Relaxed structures: NaYTl2Cl6

Films of NaYTl2Cl6 were cut with (10-10) or (11-20) faces. Each has the bulk's composition, and bare surfaces. Indices refer to the conventional cell of the ordered crystal (R-3). The in-plane lattice was held at the bulk's, and all atoms relaxed.

The (10-10) surface of NaYTl2Cl6 (R-3), 8.7 Å film, relaxed in HSE06:
40
Lattice="7.5991 0 0 0 18.1586 0 0 0 20.7616" pbc="T T F"
Cl 4.341 16.771 5.885
Tl 3.784 1.815 6.727
Cl 3.303 7.362 6.924
Cl 6.268 3.937 7.006
Tl 4.306 10.081 6.966
Cl 1.561 13.727 7.109
Cl 0.836 0.827 7.306
Cl 7.202 9.836 7.472
Y 3.583 15.102 7.56
Cl 5.469 13.64 8.344
Tl 0.777 7.325 8.356
Na 4.581 5.559 8.478
Cl 2.248 3.953 8.796
Y 7.529 2.695 8.939
Na 0.243 11.791 9.153
Tl 7.349 16.908 9.243
Cl 5.347 1.131 9.269
Cl 3.055 16.384 9.66
Cl 2.889 10.903 9.818
Cl 4.976 7.648 10.253
Cl 6.422 4.458 10.508
Cl 0.91 1.203 10.943
Cl 0.744 13.88 11.101
Cl 6.052 10.975 11.493
Tl 4.049 13.356 11.519
Na 3.556 0.315 11.609
Y 3.869 9.41 11.823
Cl 1.551 8.153 11.966
Na 6.817 6.547 12.284
Tl 3.023 4.781 12.405
Cl 5.93 16.624 12.417
Y 0.216 15.163 13.201
Cl 4.196 2.27 13.29
Cl 2.963 11.279 13.455
Cl 2.239 16.538 13.653
Tl 7.093 2.025 13.796
Cl 0.497 4.744 13.838
Cl 5.131 8.169 13.756
Tl 0.016 10.29 14.035
Cl 7.057 13.493 14.876

The (10-10) surface of NaYTl2Cl6 (R-3), 8.7 Å film, relaxed in PBEsol:
40
Lattice="7.5053 0 0 0 17.7487 0 0 0 20.7616" pbc="T T F"
Cl 4.308 16.463 6.011
Tl 3.715 1.75 6.86
Cl 6.186 3.787 7.04
Cl 3.141 7.203 7.078
Tl 4.239 9.835 7.114
Cl 1.47 13.461 7.173
Cl 0.851 0.714 7.371
Cl 7.088 9.5 7.567
Y 3.512 14.785 7.644
Cl 5.397 13.343 8.441
Na 4.534 5.42 8.507
Tl 0.739 7.11 8.621
Cl 2.231 3.808 8.907
Y 7.418 2.567 8.973
Na 0.231 11.521 9.136
Cl 5.259 1.016 9.301
Tl 7.251 16.412 9.269
Cl 2.962 16.025 9.74
Cl 2.894 10.754 9.789
Cl 4.971 7.526 10.229
Cl 6.287 4.307 10.533
Cl 0.859 1.079 10.973
Cl 0.791 13.556 11.022
Cl 5.999 10.816 11.46
Tl 4.007 13.169 11.493
Na 3.521 0.311 11.626
Y 3.839 9.266 11.789
Cl 1.521 8.024 11.855
Tl 3.013 4.722 12.141
Na 6.724 6.413 12.255
Cl 5.861 16.238 12.321
Y 0.241 14.796 13.117
Cl 4.17 2.332 13.195
Cl 2.901 11.118 13.39
Tl 7.019 1.997 13.648
Cl 2.283 16.12 13.589
Cl 0.611 4.63 13.684
Cl 5.072 8.046 13.721
Tl 0.038 10.083 13.902
Cl 6.95 13.118 14.75

The (10-10) surface of NaYTl2Cl6 (R-3), 8.7 Å film, relaxed in r2SCAN:
40
Lattice="7.5385 0 0 0 17.8116 0 0 0 20.7616" pbc="T T F"
Cl 4.383 16.483 5.972
Tl 3.764 1.795 6.745
Cl 6.274 3.868 7.021
Cl 3.214 7.217 7.002
Tl 4.236 9.911 7.025
Cl 1.451 13.502 7.16
Cl 0.874 0.713 7.335
Cl 7.121 9.591 7.531
Y 3.533 14.805 7.604
Cl 5.411 13.325 8.409
Na 4.572 5.448 8.498
Tl 0.754 7.144 8.539
Cl 2.28 3.839 8.862
Y 7.483 2.586 8.96
Na 0.216 11.569 9.164
Tl 7.253 16.441 9.216
Cl 5.277 1.055 9.264
Cl 3.013 16.067 9.717
Cl 2.868 10.774 9.787
Cl 4.962 7.544 10.223
Cl 6.346 4.331 10.539
Cl 0.901 1.1 10.974
Cl 0.756 13.619 11.045
Cl 6.031 10.82 11.498
Tl 4.055 13.245 11.546
Na 3.554 0.305 11.597
Y 3.825 9.288 11.801
Cl 1.489 8.035 11.899
Tl 3.015 4.73 12.222
Na 6.735 6.426 12.263
Cl 5.897 16.361 12.353
Cl 4.187 2.283 13.231
Y 0.236 14.881 13.158
Cl 2.896 11.161 13.427
Cl 2.319 16.184 13.602
Tl 7.071 1.963 13.737
Cl 5.034 8.007 13.741
Cl 0.556 4.658 13.759
Tl 0.005 10.079 14.016
Cl 6.925 13.203 14.79
